Relaxed structures from a DFT study of an In dangling bond (backed by two As and one O) near the interface of HfO2 on In-terminated InAs(001)

They can include metastable forms and reference structures, such as a clean host or a free molecule. Learned potentials proposed many of the starting structures, and made any amorphous part.

A reaction's end (As40H2Hf42In48O95), relaxed in r2SCAN:
227
Lattice="12.2171 0 0 0 12.2171 0 -0.5656 0.4822 28.2393" pbc="T T T"
O 0.871 0.737 0.041
In 12.034 2.76 0.244
In 5.898 3.261 0.214
In 8.619 6.885 0.41
In 9.291 11.902 0.449
In 2.86 0.115 0.725
In 2.761 6.522 0.762
As 10.668 7.964 1.611
As 1.209 4.628 1.714
As 7.376 4.897 1.71
As 7.357 10.786 1.786
As 10.369 1.617 1.852
As 4.564 1.675 1.929
As 4.532 8.029 1.866
As 1.308 10.69 2.027
In 11.909 6.226 3.209
In 2.895 3.241 3.256
In 8.857 3.294 3.275
In 9.027 9.286 3.251
In 5.975 0.107 3.438
In 12.003 0.132 3.367
In 5.902 6.335 3.369
In 2.898 9.277 3.509
As 1.357 1.707 4.812
As 10.447 4.731 4.827
As 4.348 4.782 4.847
As 1.275 7.676 4.838
As 7.454 1.72 4.895
As 7.493 7.822 4.858
As 10.448 10.839 4.874
As 4.426 10.848 4.976
In 12.034 3.217 6.339
In 12.014 9.283 6.341
In 2.841 0.186 6.392
In 8.966 0.163 6.415
In 5.874 3.24 6.372
In 2.81 6.242 6.42
In 8.956 6.261 6.386
In 5.971 9.309 6.442
As 4.34 1.73 7.922
As 10.535 1.679 7.893
As 7.396 4.768 7.908
As 4.383 7.776 7.906
As 10.496 7.776 7.908
As 1.353 10.796 7.876
As 1.273 4.749 7.96
As 7.481 10.838 7.985
In 5.863 0.161 9.402
In 8.992 3.245 9.35
In 12.028 12.3 9.39
In 2.82 3.243 9.474
In 5.877 6.281 9.473
In 12.001 6.316 9.507
In 2.879 9.296 9.454
In 9.004 9.257 9.5
As 7.45 1.714 10.815
As 1.269 1.66 10.917
As 4.298 4.826 11.018
As 10.407 4.797 10.971
As 7.41 7.773 11.042
As 10.646 10.703 10.989
As 4.421 10.807 10.972
As 1.334 7.837 11.057
In 8.937 12.255 12.192
In 5.987 3.305 12.324
In 11.92 3.192 12.392
In 2.827 12.35 12.382
In 8.916 6.273 12.617
In 5.961 9.349 12.612
In 2.787 6.331 12.658
In -0.02 9.358 12.779
As 4.497 1.67 13.677
As 10.215 1.686 13.736
As 1.238 4.585 14.029
As 7.736 10.789 13.955
As 7.336 4.69 14.14
As 10.572 7.657 14.179
As 4.291 7.959 14.182
As 1.511 11.068 14.249
In 6.011 12.354 15.119
In 3.092 3.164 15.243
In 11.812 0.434 15.317
In 8.522 2.723 15.505
In 11.519 5.543 15.52
In 5.594 6.104 15.495
In 9.422 9.413 15.759
In 3.231 9.731 15.949
O 11.067 10.798 16.043
O 10.069 4.139 16.134
O 3.912 4.916 16.063
O 5.153 10.816 16.226
O 6.689 1.702 16.443
O 2.729 1.707 16.617
O -0.144 2.009 16.784
H 8.174 9.323 16.946
O 9.426 1.697 17.189
O 1.565 9.26 17.311
O 5.614 6.347 17.65
O 10.88 8.364 17.567
O 11.785 5.376 17.691
O 8.427 6.544 17.658
Hf -0.264 10.124 17.739
Hf 10.707 3.228 17.831
O 4.128 9.06 17.814
Hf 1.452 1.697 18.027
Hf 3.862 5.304 18.071
Hf 5.679 10.373 18.18
Hf 5.839 1.827 18.274
O 4.695 3.373 18.298
O 0.783 11.948 18.285
O 2.275 3.928 18.548
Hf 10.233 6.725 18.503
O 7.528 11.405 18.528
O 4.904 12.298 18.491
O 10.115 10.899 18.615
O 2.289 6.551 18.696
Hf 9.079 0.501 18.804
Hf 7.072 6.813 19.001
O 6.901 8.891 19.013
Hf 2.575 8.684 19.084
O 0.107 3.094 19.205
O 9.746 4.601 19.154
O 7.553 2.039 19.268
Hf 0.762 5.167 19.442
O 10.027 2.13 19.647
O 2.596 1.301 19.681
O 0.458 9.621 19.677
Hf 8.635 9.967 19.726
O 2.894 10.603 19.749
O 9.021 7.787 19.863
O 4.358 5.128 20.047
O 11.754 6.874 19.972
O 7.229 5.08 20.078
Hf 3.468 3.232 20.231
O 4.335 7.922 20.182
O 5.33 10.469 20.243
Hf 8.464 3.511 20.325
O 5.046 1.911 20.421
Hf 1.217 11.505 20.407
Hf 4.232 12.141 20.457
O 11.724 12.531 20.57
O 8.993 11.857 20.747
O 2.136 4.92 20.988
Hf 11.534 2.384 21.107
O 1.837 7.869 21.114
O 10.22 9.544 21.239
Hf -0.062 8.423 21.272
O -0.296 4.549 21.386
Hf 3.459 6.521 21.413
O 6.876 7.313 21.471
Hf 5.612 8.915 21.493
O 7.67 9.776 21.696
O 1.228 2.533 21.822
O 2.642 12.177 21.828
O 5.801 12.362 21.896
O 9.721 3.243 21.992
O 6.971 3.297 22.03
O 8.877 5.862 22.04
Hf 8.873 7.966 22.014
Hf 10.566 11.52 22.086
O 0.398 10.462 22.168
O 3.726 2.932 22.274
Hf 6.901 5.315 22.333
O 4.995 5.622 22.511
Hf 5.504 1.978 22.592
O 10.853 7.453 22.65
O 11.187 1.174 22.711
Hf 10.56 5.107 22.808
O 4.223 8.071 22.773
Hf 1.415 4.477 22.883
Hf 2.316 1.465 23.221
O 5.582 10.12 23.227
Hf 7.15 11.422 23.151
O 2.729 5.892 23.316
O 9.031 12.271 23.412
O 0.085 5.651 23.831
Hf 9.833 1.958 23.979
O 8.6 8.069 23.975
O 10.836 10.632 24.045
O 4.081 1.067 24.09
O 6.693 1.074 24.082
O 11.099 3.523 24.125
O 1.017 0.433 24.35
O 1.882 3.171 24.319
O 6.855 5.361 24.346
Hf 4.528 6.154 24.428
Hf 0.722 10.6 24.372
Hf 4.264 9.268 24.552
O 9.828 5.749 24.677
O 0.383 8.594 24.693
O 2.742 10.59 24.711
Hf 10.591 7.838 24.806
O 8.383 3.041 24.878
O 7.756 10.547 24.956
O 5.761 7.828 25.061
O 3.193 7.661 25.255
O 4.137 4.545 25.416
O 10.633 0.963 25.526
Hf 11.586 4.821 25.714
Hf 7.474 8.598 25.72
Hf 9.608 11.216 25.655
Hf 7.001 1.837 25.941
Hf 8.256 4.886 25.883
O 9.708 9.145 26.043
O 5.052 10.448 26.047
Hf 3.914 12.262 25.992
Hf 1.353 7.381 26.099
O 1.376 5.349 26.181
Hf 0.337 1.011 26.293
Hf 2.538 3.676 26.29
O 11.529 6.83 26.252
O 0.215 11.116 26.319
O 2.425 1.449 26.5
O 8.215 0.502 26.641
O 0.268 3.134 26.568
O 8.099 6.771 26.609
O 5.277 1.274 26.686
O 6.908 3.654 26.964
O 10.03 4.348 26.961
H 2.899 6.723 27.408
O 1.018 8.459 27.742
O 6.927 8.912 27.661
O 10.081 11.189 27.669
O 3.501 11.493 27.848
O 3.377 4.077 27.986
In -0.409 10.019 28.171
In 5.175 10.111 28.212

A reaction's end (As40H2Hf42In48O95), relaxed in r2SCAN:
227
Lattice="12.2171 0 0 0 12.2171 0 -0.5656 0.4822 28.2393" pbc="T T T"
O 0.903 0.726 0.04
In 12.057 2.747 0.245
In 5.922 3.243 0.211
In 8.63 6.867 0.414
In 9.309 11.885 0.447
In 2.872 0.082 0.749
In 2.772 6.512 0.764
As 10.672 7.954 1.608
As 1.211 4.623 1.706
As 7.379 4.886 1.711
As 10.375 1.609 1.84
As 7.362 10.782 1.776
As 4.567 1.666 1.924
As 4.535 8.026 1.866
As 1.302 10.671 2.036
In 2.886 3.226 3.246
In 11.9 6.211 3.204
In 9.015 9.27 3.241
In 8.854 3.277 3.272
In 5.965 0.091 3.432
In 11.991 0.119 3.366
In 5.895 6.323 3.365
In 2.891 9.255 3.516
As 1.34 1.7 4.801
As 10.435 4.72 4.822
As 4.328 4.775 4.831
As 1.255 7.661 4.834
As 7.435 1.71 4.884
As 7.476 7.817 4.851
As 10.421 10.829 4.859
As 4.41 10.839 4.972
In 12.012 3.199 6.337
In 11.973 9.263 6.325
In 8.933 0.145 6.405
In 2.811 0.172 6.381
In 5.843 3.228 6.354
In 2.786 6.222 6.413
In 8.933 6.249 6.375
In 5.944 9.296 6.442
As 1.293 10.793 7.845
As 4.301 1.727 7.905
As 10.49 1.668 7.876
As 7.356 4.764 7.88
As 4.342 7.768 7.896
As 10.462 7.762 7.903
As 1.247 4.734 7.953
As 7.449 10.828 7.983
In 8.944 3.241 9.325
In 5.821 0.162 9.383
In 2.794 9.276 9.417
In 11.958 12.273 9.376
In 2.782 3.224 9.476
In 5.841 6.27 9.454
In 11.966 6.293 9.5
In 8.962 9.236 9.501
As 7.409 1.713 10.799
As 1.182 1.655 10.891
As 10.352 4.784 10.95
As 4.321 10.817 10.902
As 4.274 4.808 11.011
As 7.359 7.749 11.033
As 10.607 10.673 10.993
As 1.261 7.839 11.052
In 8.857 12.205 12.163
In 6.022 3.343 12.325
In 2.702 12.301 12.336
In 11.82 3.159 12.388
In 5.84 9.356 12.513
In 2.727 6.32 12.611
In 8.932 6.309 12.621
In -0.146 9.277 12.842
As 4.303 1.796 13.537
As 10.137 1.628 13.742
As 7.631 10.692 13.87
As 1.08 4.664 13.996
As 4.256 7.917 14.143
As 7.358 4.68 14.156
As 1.465 11.017 14.232
As 10.364 7.755 14.305
H 6.757 11.808 14.403
In 2.924 3.289 15.16
In 11.777 0.402 15.301
In 8.471 2.673 15.535
In 11.37 5.616 15.498
In 5.587 6.084 15.46
In 4.856 0.664 15.734
In 3.211 9.642 15.922
O 10.056 4.096 16.143
O 3.902 4.906 16.066
O 11.086 10.834 16.112
In 9.043 9.453 16.194
O 4.989 10.912 16.242
O 6.544 1.776 16.525
O 2.963 1.662 16.568
O -0.036 2.023 16.745
O 9.444 1.683 17.205
O 1.608 9.256 17.317
O 5.657 6.333 17.621
O 10.966 8.344 17.647
O 11.81 5.359 17.678
O 8.482 6.542 17.657
Hf -0.247 10.107 17.72
Hf 10.77 3.209 17.811
O 4.192 9.036 17.806
Hf 1.552 1.68 17.991
Hf 3.9 5.32 18.072
Hf 5.716 10.38 18.168
O 0.871 11.988 18.296
Hf 5.929 1.908 18.434
O 4.736 3.411 18.371
O 2.321 3.934 18.517
Hf 10.281 6.708 18.535
O 4.977 12.355 18.476
O 7.578 11.419 18.566
O 2.321 6.558 18.694
O 10.179 10.9 18.671
Hf 9.15 0.491 18.846
Hf 7.108 6.807 18.98
O 6.947 8.892 18.97
Hf 2.627 8.69 19.082
O 0.189 3.054 19.186
O 9.827 4.6 19.162
O 7.658 2.048 19.361
Hf 0.801 5.154 19.414
O 2.68 1.341 19.649
O 10.107 2.14 19.643
O 0.521 9.626 19.684
Hf 8.669 9.961 19.739
O 2.953 10.626 19.723
O 9.049 7.779 19.871
O 11.807 6.852 19.994
O 7.271 5.076 20.06
O 4.386 5.166 20.059
O 4.376 7.936 20.184
O 5.383 10.478 20.208
Hf 3.493 3.263 20.253
Hf 8.557 3.553 20.356
Hf 1.254 11.488 20.406
O 5.083 1.928 20.465
Hf 4.272 12.148 20.454
O 11.768 12.513 20.574
O 9.031 11.857 20.785
O 2.168 4.928 20.98
Hf 11.599 2.369 21.102
O 1.885 7.886 21.115
Hf -0.019 8.422 21.272
O 10.259 9.533 21.251
O -0.252 4.523 21.385
Hf 3.492 6.536 21.421
O 6.907 7.312 21.477
Hf 5.652 8.919 21.49
O 7.705 9.765 21.69
O 1.301 2.525 21.798
O 2.688 12.186 21.807
O 5.838 12.363 21.893
O 9.779 3.227 22.009
O 8.919 5.831 22.017
Hf 8.912 7.95 22.013
O 7.008 3.308 22.05
Hf 10.614 11.51 22.102
O 0.442 10.455 22.176
O 3.768 2.956 22.297
Hf 6.93 5.317 22.345
O 5.027 5.628 22.52
Hf 5.542 1.982 22.609
O 10.89 7.438 22.648
O 11.241 1.168 22.713
Hf 10.608 5.1 22.811
O 4.263 8.08 22.77
Hf 1.459 4.475 22.88
Hf 7.196 11.424 23.145
Hf 2.355 1.463 23.226
O 5.62 10.127 23.219
O 2.761 5.898 23.317
O 9.079 12.266 23.435
O 0.128 5.645 23.828
Hf 9.882 1.955 23.983
O 8.635 8.052 23.972
O 10.877 10.62 24.049
O 4.12 1.064 24.087
O 6.732 1.064 24.084
O 11.147 3.518 24.133
O 1.056 0.424 24.344
O 1.907 3.164 24.315
O 6.892 5.359 24.35
Hf 4.56 6.152 24.436
Hf 0.763 10.591 24.381
Hf 4.307 9.27 24.552
O 9.866 5.739 24.674
O 0.421 8.584 24.688
O 2.783 10.589 24.708
Hf 10.627 7.832 24.804
O 8.424 3.03 24.878
O 7.79 10.536 24.946
O 5.799 7.826 25.055
O 3.231 7.664 25.256
O 4.17 4.537 25.412
O 10.675 0.958 25.531
Hf 9.64 11.213 25.65
Hf 11.625 4.815 25.718
Hf 7.513 8.589 25.723
Hf 7.04 1.831 25.942
Hf 8.294 4.876 25.887
O 9.739 9.138 26.038
O 5.087 10.448 26.05
Hf 3.948 12.26 25.999
Hf 1.39 7.375 26.097
O 1.413 5.345 26.175
O 11.564 6.825 26.249
Hf 0.378 1.006 26.295
Hf 2.571 3.669 26.291
O 0.254 11.11 26.322
O 2.461 1.451 26.483
O 8.248 0.491 26.635
O 0.304 3.129 26.574
O 8.134 6.761 26.609
O 5.313 1.274 26.688
O 6.945 3.646 26.963
O 10.065 4.341 26.96
H 2.922 6.721 27.411
O 1.041 8.453 27.736
O 6.947 8.896 27.657
O 10.105 11.179 27.664
O 3.517 11.487 27.844
O 3.405 4.077 27.984
In -0.391 10.005 28.169
In 5.193 10.096 28.213

A reaction's end (As40H2Hf42In48O95), relaxed in HSE06:
227
Lattice="12.2171 0 0 0 12.2171 0 -0.5656 0.4822 28.2393" pbc="T T T"
O 0.902 0.745 0.044
In 5.905 3.29 0.23
In 12.053 2.763 0.254
In 8.614 6.891 0.414
In 9.303 11.892 0.456
In 2.866 0.112 0.753
In 2.738 6.545 0.779
As 10.656 7.969 1.629
As 1.211 4.634 1.737
As 7.382 4.906 1.73
As 7.362 10.789 1.794
As 10.382 1.614 1.852
As 4.564 1.692 1.935
As 4.526 8.036 1.875
As 1.308 10.701 2.05
In 11.899 6.232 3.22
In 2.896 3.243 3.273
In 8.866 3.29 3.277
In 9.02 9.287 3.265
In 5.973 0.118 3.435
In 11.999 0.139 3.386
In 5.895 6.341 3.375
In 2.899 9.281 3.522
As 1.356 1.711 4.825
As 10.446 4.731 4.834
As 1.273 7.681 4.844
As 7.456 1.722 4.895
As 4.349 4.787 4.856
As 7.486 7.823 4.866
As 10.444 10.841 4.882
As 4.428 10.855 4.977
In 12.033 3.22 6.346
In 12.013 9.286 6.346
In 2.844 0.189 6.395
In 8.964 0.166 6.418
In 5.877 3.242 6.372
In 2.809 6.247 6.423
In 8.953 6.263 6.386
In 5.967 9.315 6.443
As 4.344 1.732 7.922
As 10.532 1.683 7.895
As 7.396 4.77 7.906
As 4.382 7.781 7.906
As 10.493 7.778 7.907
As 1.351 10.802 7.875
As 1.274 4.752 7.959
As 7.478 10.841 7.983
In 8.99 3.25 9.348
In 5.864 0.162 9.4
In 2.878 9.302 9.446
In 12.027 12.305 9.387
In 2.822 3.245 9.469
In 5.877 6.282 9.467
In 11.998 6.315 9.5
In 9.002 9.261 9.494
As 7.449 1.719 10.808
As 1.27 1.663 10.911
As 4.301 4.826 11.012
As 10.408 4.797 10.967
As 1.334 7.838 11.041
As 7.413 7.77 11.033
As 10.644 10.705 10.981
As 4.418 10.81 10.966
In 8.948 12.271 12.177
In 5.984 3.301 12.319
In 11.923 3.195 12.383
In 2.822 12.349 12.376
In 2.789 6.339 12.64
In 8.919 6.275 12.61
In 5.951 9.337 12.591
In -0.02 9.35 12.759
As 4.485 1.675 13.669
As 10.225 1.684 13.732
As 7.705 10.817 13.918
As 1.235 4.603 14.009
As 7.337 4.686 14.127
As 10.571 7.665 14.168
As 4.296 7.951 14.174
As 1.509 11.052 14.233
In 5.987 12.363 15.123
In 3.077 3.174 15.225
In 11.821 0.424 15.304
In 8.535 2.731 15.493
In 11.522 5.553 15.513
In 5.589 6.088 15.485
In 9.394 9.479 15.664
In 3.234 9.724 15.945
O 11.065 10.799 16.032
O 10.093 4.136 16.112
O 3.915 4.905 16.057
O 5.141 10.825 16.222
O 6.68 1.697 16.435
O 2.696 1.729 16.593
O -0.159 1.972 16.791
H 8.226 9.31 16.915
O 9.406 1.724 17.188
O 1.574 9.274 17.305
O 5.626 6.333 17.633
O 10.915 8.352 17.588
O 11.786 5.378 17.683
O 8.439 6.542 17.658
Hf -0.274 10.111 17.731
Hf 10.71 3.231 17.821
O 4.128 9.064 17.806
Hf 1.448 1.693 18.025
Hf 3.869 5.302 18.066
Hf 5.678 10.373 18.178
Hf 5.844 1.825 18.272
O 4.7 3.372 18.307
O 0.791 11.946 18.302
O 2.283 3.933 18.549
Hf 10.242 6.726 18.503
O 7.535 11.402 18.518
O 4.914 12.298 18.493
O 10.117 10.903 18.605
O 2.296 6.551 18.687
Hf 9.079 0.504 18.796
Hf 7.084 6.816 18.989
O 6.913 8.893 18.983
O 9.747 4.591 19.14
Hf 2.578 8.689 19.08
O 0.111 3.095 19.195
O 7.558 2.036 19.263
Hf 0.773 5.168 19.434
O 10.032 2.127 19.64
O 2.61 1.316 19.67
O 0.466 9.617 19.67
Hf 8.638 9.97 19.718
O 2.9 10.603 19.756
O 9.018 7.789 19.861
O 4.357 5.138 20.04
O 11.754 6.86 19.976
O 7.242 5.088 20.079
Hf 3.484 3.233 20.22
O 4.33 7.933 20.188
O 5.339 10.469 20.238
Hf 8.467 3.511 20.316
O 5.056 1.903 20.418
Hf 1.214 11.497 20.401
Hf 4.234 12.14 20.456
O 11.734 12.532 20.587
O 9.005 11.853 20.728
O 2.141 4.911 20.982
Hf 11.532 2.384 21.104
O 1.832 7.864 21.1
O 10.216 9.541 21.234
Hf -0.065 8.423 21.264
O -0.292 4.541 21.391
Hf 3.457 6.522 21.41
O 6.874 7.319 21.47
Hf 5.609 8.919 21.499
O 7.667 9.777 21.694
O 1.213 2.528 21.84
O 2.637 12.184 21.815
O 5.794 12.357 21.909
O 6.966 3.301 22.023
O 9.719 3.252 21.98
O 8.875 5.869 22.047
Hf 8.869 7.968 22.011
Hf 10.563 11.518 22.084
O 0.388 10.45 22.166
O 3.724 2.911 22.263
Hf 6.9 5.318 22.327
O 4.995 5.625 22.51
Hf 5.505 1.972 22.594
O 11.158 1.178 22.703
O 10.853 7.461 22.652
Hf 10.555 5.103 22.808
O 4.222 8.067 22.778
Hf 1.413 4.471 22.874
Hf 2.318 1.462 23.221
O 5.578 10.112 23.234
Hf 7.138 11.419 23.172
O 2.723 5.895 23.299
O 9.023 12.257 23.409
O 0.078 5.633 23.826
Hf 9.827 1.949 23.988
O 8.6 8.074 23.973
O 4.082 1.064 24.09
O 6.696 1.076 24.086
O 11.073 3.522 24.129
O 10.835 10.633 24.051
O 1.011 0.431 24.348
O 1.881 3.172 24.315
O 6.865 5.355 24.339
Hf 4.514 6.163 24.419
Hf 0.714 10.603 24.381
Hf 4.256 9.263 24.56
O 9.827 5.751 24.678
O 0.376 8.599 24.708
O 2.737 10.59 24.711
Hf 10.585 7.839 24.802
O 8.378 3.029 24.896
O 7.746 10.544 24.971
O 5.752 7.828 25.063
O 3.181 7.66 25.262
O 4.126 4.557 25.404
O 10.633 0.951 25.525
Hf 11.578 4.82 25.713
Hf 7.474 8.585 25.725
Hf 9.604 11.209 25.663
Hf 8.253 4.88 25.882
Hf 7 1.829 25.957
O 9.69 9.138 26.04
Hf 3.901 12.259 25.999
Hf 1.341 7.383 26.112
O 5.025 10.437 26.066
O 1.368 5.351 26.182
O 11.528 6.828 26.243
Hf 0.344 1.016 26.295
Hf 2.54 3.685 26.283
O 0.225 11.123 26.329
O 2.423 1.458 26.476
O 0.259 3.136 26.577
O 8.087 6.762 26.623
O 8.221 0.499 26.659
O 5.282 1.248 26.681
O 6.9 3.645 26.973
O 10.028 4.352 26.961
H 2.876 6.724 27.429
O 6.917 8.903 27.665
O 10.086 11.177 27.676
O 0.993 8.458 27.759
O 3.501 11.509 27.865
O 3.4 4.066 27.971
In -0.396 10.039 28.192
In 5.177 10.118 28.22

A reaction's end (As40H2Hf42In48O95), relaxed in HSE06:
227
Lattice="12.2171 0 0 0 12.2171 0 -0.5656 0.4822 28.2393" pbc="T T T"
O 0.925 0.736 0.046
In 5.923 3.276 0.232
In 12.067 2.752 0.258
In 8.62 6.873 0.42
In 9.314 11.874 0.459
In 2.871 0.083 0.777
In 2.741 6.531 0.784
As 10.655 7.958 1.629
As 1.206 4.625 1.733
As 7.382 4.895 1.734
As 10.382 1.604 1.844
As 7.36 10.781 1.789
As 4.562 1.682 1.931
As 4.522 8.028 1.876
As 1.298 10.682 2.06
In 11.885 6.214 3.218
In 2.882 3.225 3.268
In 8.859 3.269 3.278
In 9.002 9.267 3.26
In 5.958 0.099 3.432
In 11.983 0.124 3.387
In 5.883 6.326 3.374
In 2.887 9.257 3.529
As 1.335 1.699 4.817
As 10.43 4.715 4.831
As 4.326 4.775 4.843
As 1.25 7.661 4.84
As 7.433 1.706 4.885
As 7.464 7.813 4.863
As 10.415 10.826 4.868
As 4.408 10.842 4.974
In 12.007 3.198 6.346
In 11.969 9.261 6.33
In 8.927 0.142 6.408
In 2.811 0.169 6.387
In 5.844 3.224 6.355
In 2.781 6.223 6.416
In 8.927 6.245 6.378
In 5.937 9.297 6.445
As 1.29 10.791 7.844
As 4.304 1.722 7.905
As 10.485 1.664 7.878
As 7.355 4.755 7.882
As 4.339 7.765 7.897
As 10.458 7.757 7.901
As 1.247 4.732 7.954
As 7.445 10.824 7.982
In 8.94 3.234 9.326
In 5.839 6.261 9.448
In 2.791 9.274 9.41
In 11.956 12.271 9.371
In 5.822 12.374 9.381
In 2.784 3.221 9.47
In 11.962 6.288 9.494
In 8.958 9.232 9.495
As 7.409 1.704 10.798
As 1.187 1.649 10.879
As 10.354 4.775 10.944
As 4.32 10.81 10.893
As 4.277 4.801 11.007
As 7.362 7.736 11.022
As 1.262 7.832 11.039
As 10.603 10.669 10.982
In 8.86 12.2 12.159
In 6.015 3.325 12.32
In 2.7 12.291 12.322
In 11.829 3.154 12.374
In 5.836 9.338 12.49
In 2.731 6.321 12.599
In 8.933 6.296 12.611
In -0.145 9.27 12.819
As 4.289 1.788 13.527
As 10.153 1.621 13.728
As 7.617 10.68 13.84
As 1.092 4.658 13.976
As 7.348 4.671 14.143
As 4.259 7.912 14.137
As 1.465 11.003 14.21
As 10.378 7.739 14.282
H 6.733 11.79 14.365
In 2.931 3.29 15.152
In 11.796 0.4 15.286
In 8.504 2.692 15.511
In 11.394 5.613 15.482
In 5.58 6.072 15.456
In 4.849 0.665 15.72
In 3.207 9.638 15.921
O 10.086 4.1 16.118
O 3.905 4.899 16.064
O 11.119 10.85 16.109
In 9.032 9.429 16.174
O 4.958 10.926 16.249
O 6.509 1.766 16.522
O 2.956 1.674 16.558
O -0.038 2.002 16.749
O 9.424 1.714 17.197
O 1.612 9.27 17.316
O 5.663 6.326 17.61
O 10.969 8.346 17.648
O 11.809 5.366 17.673
O 8.486 6.554 17.654
Hf -0.252 10.111 17.719
Hf 10.772 3.217 17.802
O 4.185 9.04 17.805
Hf 1.554 1.684 17.993
Hf 3.903 5.321 18.071
Hf 5.702 10.386 18.174
O 0.877 11.995 18.319
Hf 5.921 1.903 18.43
O 4.738 3.417 18.388
O 2.325 3.94 18.519
Hf 10.284 6.712 18.53
O 4.973 12.352 18.494
O 7.573 11.418 18.554
O 2.324 6.559 18.689
O 10.166 10.902 18.654
Hf 9.139 0.497 18.829
Hf 7.115 6.816 18.973
O 6.947 8.898 18.952
O 9.819 4.595 19.143
Hf 2.623 8.697 19.084
O 0.186 3.062 19.18
O 7.654 2.048 19.347
Hf 0.808 5.16 19.41
O 2.687 1.362 19.649
O 10.106 2.138 19.631
O 0.522 9.627 19.684
Hf 8.661 9.97 19.736
O 2.951 10.626 19.74
O 9.039 7.784 19.869
O 11.799 6.847 19.992
O 7.279 5.088 20.061
O 4.378 5.181 20.055
Hf 3.506 3.268 20.248
O 4.362 7.951 20.197
O 5.383 10.48 20.215
Hf 8.551 3.553 20.342
Hf 1.247 11.485 20.41
O 5.088 1.923 20.47
Hf 4.268 12.151 20.463
O 11.77 12.515 20.592
O 9.038 11.857 20.759
O 2.167 4.918 20.977
Hf 11.588 2.371 21.1
O 1.87 7.879 21.106
O 10.247 9.533 21.247
Hf -0.03 8.425 21.266
O -0.257 4.522 21.392
Hf 3.483 6.54 21.423
O 6.9 7.32 21.477
Hf 5.642 8.924 21.503
O 7.696 9.771 21.694
O 1.272 2.524 21.826
O 2.673 12.196 21.804
O 5.821 12.361 21.915
O 9.77 3.239 21.994
O 6.997 3.313 22.043
O 8.91 5.843 22.026
Hf 8.901 7.955 22.013
Hf 10.601 11.511 22.1
O 0.423 10.445 22.178
O 3.758 2.937 22.291
Hf 6.923 5.321 22.34
O 5.02 5.632 22.522
Hf 5.536 1.981 22.617
O 11.202 1.174 22.706
O 10.882 7.448 22.651
Hf 10.595 5.097 22.813
O 4.254 8.076 22.781
Hf 1.448 4.471 22.873
Hf 2.35 1.464 23.234
O 5.606 10.118 23.233
Hf 7.172 11.422 23.177
O 2.748 5.901 23.304
O 9.059 12.254 23.428
O 0.112 5.629 23.826
Hf 9.866 1.947 23.992
O 8.627 8.06 23.972
O 4.113 1.064 24.094
O 6.727 1.069 24.095
O 11.111 3.519 24.138
O 10.866 10.625 24.058
O 1.041 0.424 24.348
O 1.897 3.169 24.317
O 6.896 5.354 24.345
Hf 4.538 6.162 24.43
Hf 0.745 10.597 24.393
Hf 4.289 9.266 24.565
O 9.856 5.743 24.677
O 0.404 8.591 24.708
O 2.768 10.59 24.713
Hf 10.614 7.833 24.803
O 8.411 3.02 24.899
O 7.773 10.536 24.969
O 5.781 7.827 25.063
O 3.211 7.663 25.267
O 4.151 4.55 25.405
O 10.664 0.947 25.531
Hf 11.608 4.815 25.718
Hf 7.505 8.577 25.731
Hf 9.629 11.206 25.664
Hf 8.284 4.872 25.888
Hf 7.032 1.824 25.964
O 9.714 9.131 26.039
Hf 3.928 12.258 26.011
Hf 1.368 7.378 26.114
O 5.052 10.437 26.072
O 1.395 5.347 26.181
O 11.555 6.823 26.243
Hf 0.375 1.012 26.3
Hf 2.565 3.68 26.288
O 0.252 11.118 26.334
O 2.45 1.461 26.465
O 0.286 3.131 26.584
O 8.115 6.753 26.626
O 8.247 0.489 26.659
O 5.31 1.249 26.688
O 6.929 3.64 26.976
O 10.055 4.346 26.963
H 2.89 6.72 27.435
O 6.931 8.889 27.664
O 10.103 11.166 27.677
O 1.008 8.451 27.758
O 3.51 11.503 27.865
O 3.42 4.07 27.974
In -0.384 10.026 28.194
In 5.188 10.103 28.224
